Relaxed crystal structures

HgCdSi2P4 (I-4), relaxed in HSE06:
{"group": "I-4", "cell": {"a": 5.667, "c": 10.545}, "sites": [["Cd", "2a", 0, 0, 0], ["Hg", "2c", 0, 0.5, 0.25], ["Si", "2b", 0, 0, 0.5], ["Si", "2d", 0, 0.5, 0.75], ["P", "8g", 0.2953, 0.25, 0.125]]}

CdZn3Si4As8 (P-4), relaxed in HSE06:
{"group": "P-4", "cell": {"a": 5.705, "c": 10.939}, "sites": [["Cd", "1a", 0, 0, 0], ["Zn", "1d", 0.5, 0.5, 0.5], ["Zn", "2g", 0, 0.5, 0.2542], ["Si", "1b", 0, 0, 0.5], ["Si", "1c", 0.5, 0.5, 0], ["Si", "2g", 0, 0.5, 0.7471], ["As", "4h", 0.276, 0.2596, 0.1314], ["As", "4h", 0.7683, 0.7508, 0.6234]]}

GeSiH2 (P-3m1), relaxed in HSE06:
{"group": "P-3m1", "cell": {"a": 3.948, "c": 12.02}, "sites": [["Ge", "2d", "1/3", "2/3", 0.0319], ["H", "2d", "1/3", "2/3", 0.1598], ["Si", "2d", "1/3", "2/3", 0.5287], ["H", "2d", "1/3", "2/3", 0.6529]]}

Rh2Si3S3 (R-3), relaxed in r2SCAN:
{"group": "R-3", "cell": {"a": 11.463, "c": 14.253}, "sites": [["Rh", "6c", 0, 0, 0.2452], ["Rh", "18f", 0.8395, 0.6679, 0.4189], ["Si", "18f", 0.8352, 0.0201, 0.1616], ["Si", "18f", 0.9282, 0.2088, 0.5667], ["S", "18f", 0.925, 0.2108, 0.0744], ["S", "18f", 0.839, 0.0319, 0.6671]]}

LiGaSi2As4 (I-4), relaxed in r2SCAN:
{"group": "I-4", "cell": {"a": 5.625, "c": 10.899}, "sites": [["Li", "2a", 0, 0, 0], ["Ga", "2c", 0, 0.5, 0.25], ["Si", "2b", 0, 0, 0.5], ["Si", "2d", 0, 0.5, 0.75], ["As", "8g", 0.2634, 0.2465, 0.1219]]}

MgCd2ZnSi4As8 (P-4), relaxed in HSE06:
{"group": "P-4", "cell": {"a": 5.842, "c": 10.898}, "sites": [["Zn", "1a", 0, 0, 0], ["Mg", "1d", 0.5, 0.5, 0.5], ["Cd", "2g", 0, 0.5, 0.2497], ["Si", "1b", 0, 0, 0.5], ["Si", "1c", 0.5, 0.5, 0], ["Si", "2g", 0, 0.5, 0.7528], ["As", "4h", 0.2795, 0.2419, 0.1195], ["As", "4h", 0.7879, 0.7449, 0.6238]]}

CdZn3Si4As8 (P1), relaxed in HSE06:
{"group": "P1", "cell": {"a": 11.389, "b": 5.696, "c": 6.798, "alpha": 114.76, "beta": 114.75, "gamma": 89.98}, "sites": [["Cd", "1a", 0, 0, 0], ["Zn", "1a", 0.5002, 0.0008, -0.0014], ["Zn", "1a", 0.1281, 0.7541, 0.503], ["Zn", "1a", 0.6221, 0.7468, 0.4949], ["Si", "1a", 0.2543, 0.5, -0.0015], ["Si", "1a", 0.7458, 0.501, -0.0005], ["Si", "1a", 0.378, 0.2528, 0.5007], ["Si", "1a", 0.8724, 0.2483, 0.4974], ["As", "1a", 0.2055, 0.392, 0.2589], ["As", "1a", 0.9255, 0.8668, 0.2614], ["As", "1a", 0.0657, 0.5887, 0.7377], ["As", "1a", 0.8024, 0.1482, 0.7398], ["As", "1a", 0.694, 0.3734, 0.2481], ["As", "1a", 0.4298, 0.878, 0.2462], ["As", "1a", 0.5623, 0.6133, 0.7507], ["As", "1a", 0.3154, 0.1424, 0.749]]}

CdZn3Si4As8 (P1), relaxed in HSE06:
{"group": "P1", "cell": {"a": 6.805, "b": 8.013, "c": 6.533, "alpha": 89.95, "beta": 89.95, "gamma": 89.94}, "sites": [["Cd", "1a", 0.083, 0.625, 0], ["Zn", "1a", 0.8993, 0.3748, 0.4964], ["Zn", "1a", 0.5797, 0.8844, 0.0002], ["Zn", "1a", 0.4018, 0.1264, 0.4974], ["Si", "1a", 0.0647, 0.1285, -0.005], ["Si", "1a", 0.9162, 0.8792, 0.4968], ["Si", "1a", 0.5656, 0.3725, -0.0045], ["Si", "1a", 0.4212, 0.629, 0.497], ["As", "1a", 0.0631, 0.1212, 0.3599], ["As", "1a", 0.9134, 0.8931, 0.8592], ["As", "1a", 0.5608, 0.3832, 0.3604], ["As", "1a", 0.4426, 0.6219, 0.859], ["As", "1a", 0.0857, 0.6334, 0.4003], ["As", "1a", 0.8908, 0.3609, 0.8752], ["As", "1a", 0.5856, 0.8722, 0.3791], ["As", "1a", 0.3936, 0.1341, 0.8781]]}
